Relaxed structures: I4/mmm In(001) on I4/mcm CoSn2(101)

10 cells of In(001) on 4 of CoSn2(101), with [100] along [010]; the film is strained by +0.4% and −4.9% in the plane and +5.0% along its normal. The learned potential PET-MAD placed the film on the substrate, for up to three pairs of terminations. DFT then relaxed up to 6 Å on each side of the interface, with the rest of the substrate held and the rest of the film rigid, and the same atoms of each slab alone.

The interface (Co24In50Sn48), relaxed in r2SCAN+rVV10:
122
Lattice="-3.7989 5.013 0 -13.2304 -10.0261 0 0 0 35.84" pbc="T T F"
Sn -13.252 -4.442 6.548
Sn -8.045 -4.442 6.548
Sn -6.637 0.571 6.548
Sn -1.43 0.571 6.548
Sn -10.935 -6.743 7.031
Sn -9.527 -1.73 7.031
Sn -4.319 -1.73 7.031
Sn -2.911 3.283 7.031
Co -15.844 -4.189 7.106
Co -10.637 -4.189 7.106
Co -9.229 0.824 7.106
Co -4.021 0.824 7.106
Sn -13.46 -7.481 8.53
Sn -12.052 -2.468 8.53
Sn -6.845 -2.468 8.53
Sn -5.437 2.545 8.53
Co -12.127 -5.228 9.008
Co -6.92 -5.228 9.008
Co -5.512 -0.215 9.008
Co -0.305 -0.215 9.008
Sn -14.698 -4.584 9.31
Sn -9.491 -4.584 9.31
Sn -8.083 0.428 9.31
Sn -2.876 0.429 9.31
Sn -10.909 -6.959 10.605
Sn -9.501 -1.945 10.605
Sn -4.293 -1.945 10.605
Sn -2.885 3.068 10.605
Co -13.519 -6.297 11.002
Co -8.312 -6.297 11.002
Co -6.904 -1.284 11.002
Co -1.697 -1.284 11.002
Sn -13.572 -8.96 11.304
Sn -12.163 -3.946 11.304
Sn -6.956 -3.946 11.304
Sn -5.548 1.067 11.304
Sn -14.846 -4.681 12.687
Sn -9.641 -4.679 12.69
Sn -8.232 0.336 12.681
Sn -3.024 0.329 12.694
Co -14.917 -7.358 13.018
Co -9.705 -7.351 13.017
Co -8.309 -2.347 13.017
Co -6.889 2.668 13.013
Sn -12.306 -6.701 13.362
Sn -10.897 -1.681 13.361
Sn -5.686 -1.678 13.359
Sn -4.278 3.333 13.369
Sn -13.733 -9.075 14.739
Sn -12.293 -4.064 14.716
Sn -7.107 -4.055 14.71
Sn -5.695 0.952 14.71
Co -14.887 -3.391 15.012
Co -4.494 -3.388 15.023
Co -3.082 1.603 15.038
Co -9.716 -3.408 15.059
Sn -14.993 -6.094 15.444
Sn -8.36 -1.09 15.421
Sn -9.78 -6.087 15.457
Sn -3.157 -1.092 15.458
Sn -12.435 -6.842 16.756
Sn -10.983 -1.787 16.778
Sn -5.819 -1.809 16.785
Sn -4.396 3.161 16.787
Co -5.932 -4.473 17.026
Co -12.553 -9.497 17.055
Co -4.543 0.523 17.055
Co -11.185 -4.5 17.168
Sn -13.764 -3.763 17.394
Sn -8.589 -3.837 17.446
Sn -7.201 1.167 17.419
Sn -1.981 1.114 17.515
In -15.289 -6.337 18.904
In -8.658 -1.029 19.041
In -9.807 -6.073 19.07
In -3.803 -1.239 19.095
In -12.133 -8.324 19.522
In -6.428 -3.322 19.473
In -5.103 1.461 19.524
In -11.179 -2.77 19.599
In -12.656 -5.373 19.766
In -0.949 -0.512 19.944
In -7.16 0.087 21.576
In -8.144 -4.21 21.835
In -5.09 -2.236 21.936
In -15.313 -5.496 22
In -2.999 0.112 22.042
In -10.706 -6.009 22.132
In -9.851 -1.56 22.062
In -13.574 -8.044 22.175
In -12.736 -3.506 22.2
In -4.844 2.543 22.335
In -11.211 -8.206 24.515
In -8.565 -6.201 24.515
In -13.111 -5.7 24.515
In -5.919 -4.196 24.515
In -10.465 -3.694 24.515
In -3.273 -2.191 24.515
In -7.819 -1.689 24.515
In -0.627 -0.185 24.515
In -5.173 0.316 24.515
In -2.527 2.321 24.515
In -13.484 -7.961 26.947
In -10.838 -5.956 26.947
In -15.384 -5.455 26.947
In -8.192 -3.951 26.947
In -12.738 -3.45 26.947
In -5.546 -1.946 26.947
In -10.092 -1.444 26.947
In -2.9 0.059 26.947
In -7.446 0.561 26.947
In -4.8 2.566 26.947
In -11.212 -8.207 29.389
In -8.566 -6.202 29.389
In -13.111 -5.701 29.389
In -5.92 -4.197 29.389
In -10.465 -3.695 29.389
In -3.274 -2.191 29.389
In -7.819 -1.69 29.389
In -0.628 -0.186 29.389
In -5.173 0.315 29.389
In -2.527 2.32 29.389

The strained slab of I4/mmm In(001) alone (In50), relaxed in r2SCAN+rVV10:
50
Lattice="-3.7989 5.013 0 -13.2304 -10.0261 0 0 0 23.04" pbc="T T F"
In -11.218 -8.167 6.647
In -8.572 -6.162 6.647
In -13.118 -5.661 6.647
In -5.926 -4.157 6.647
In -10.472 -3.655 6.647
In -3.28 -2.152 6.647
In -7.826 -1.65 6.647
In -0.634 -0.146 6.647
In -5.18 0.355 6.647
In -2.534 2.36 6.647
In -13.491 -7.92 9.088
In -10.844 -5.914 9.088
In -15.39 -5.413 9.088
In -8.198 -3.909 9.088
In -12.744 -3.408 9.088
In -5.552 -1.904 9.088
In -10.098 -1.403 9.088
In -2.906 0.101 9.088
In -7.452 0.603 9.088
In -4.806 2.608 9.088
In -11.216 -8.169 11.519
In -8.57 -6.164 11.519
In -13.116 -5.662 11.519
In -5.924 -4.159 11.519
In -10.47 -3.657 11.519
In -3.278 -2.153 11.519
In -7.824 -1.652 11.519
In -0.632 -0.148 11.519
In -5.178 0.353 11.519
In -2.531 2.359 11.519
In -13.489 -7.924 13.952
In -10.843 -5.919 13.952
In -15.389 -5.418 13.952
In -8.197 -3.914 13.952
In -12.743 -3.412 13.952
In -5.551 -1.908 13.952
In -10.097 -1.407 13.952
In -2.905 0.097 13.952
In -7.45 0.598 13.952
In -4.804 2.603 13.952
In -11.217 -8.17 16.393
In -8.571 -6.165 16.393
In -13.116 -5.663 16.393
In -5.925 -4.159 16.393
In -10.47 -3.658 16.393
In -3.279 -2.154 16.393
In -7.824 -1.653 16.393
In -0.632 -0.149 16.393
In -5.178 0.352 16.393
In -2.532 2.358 16.393
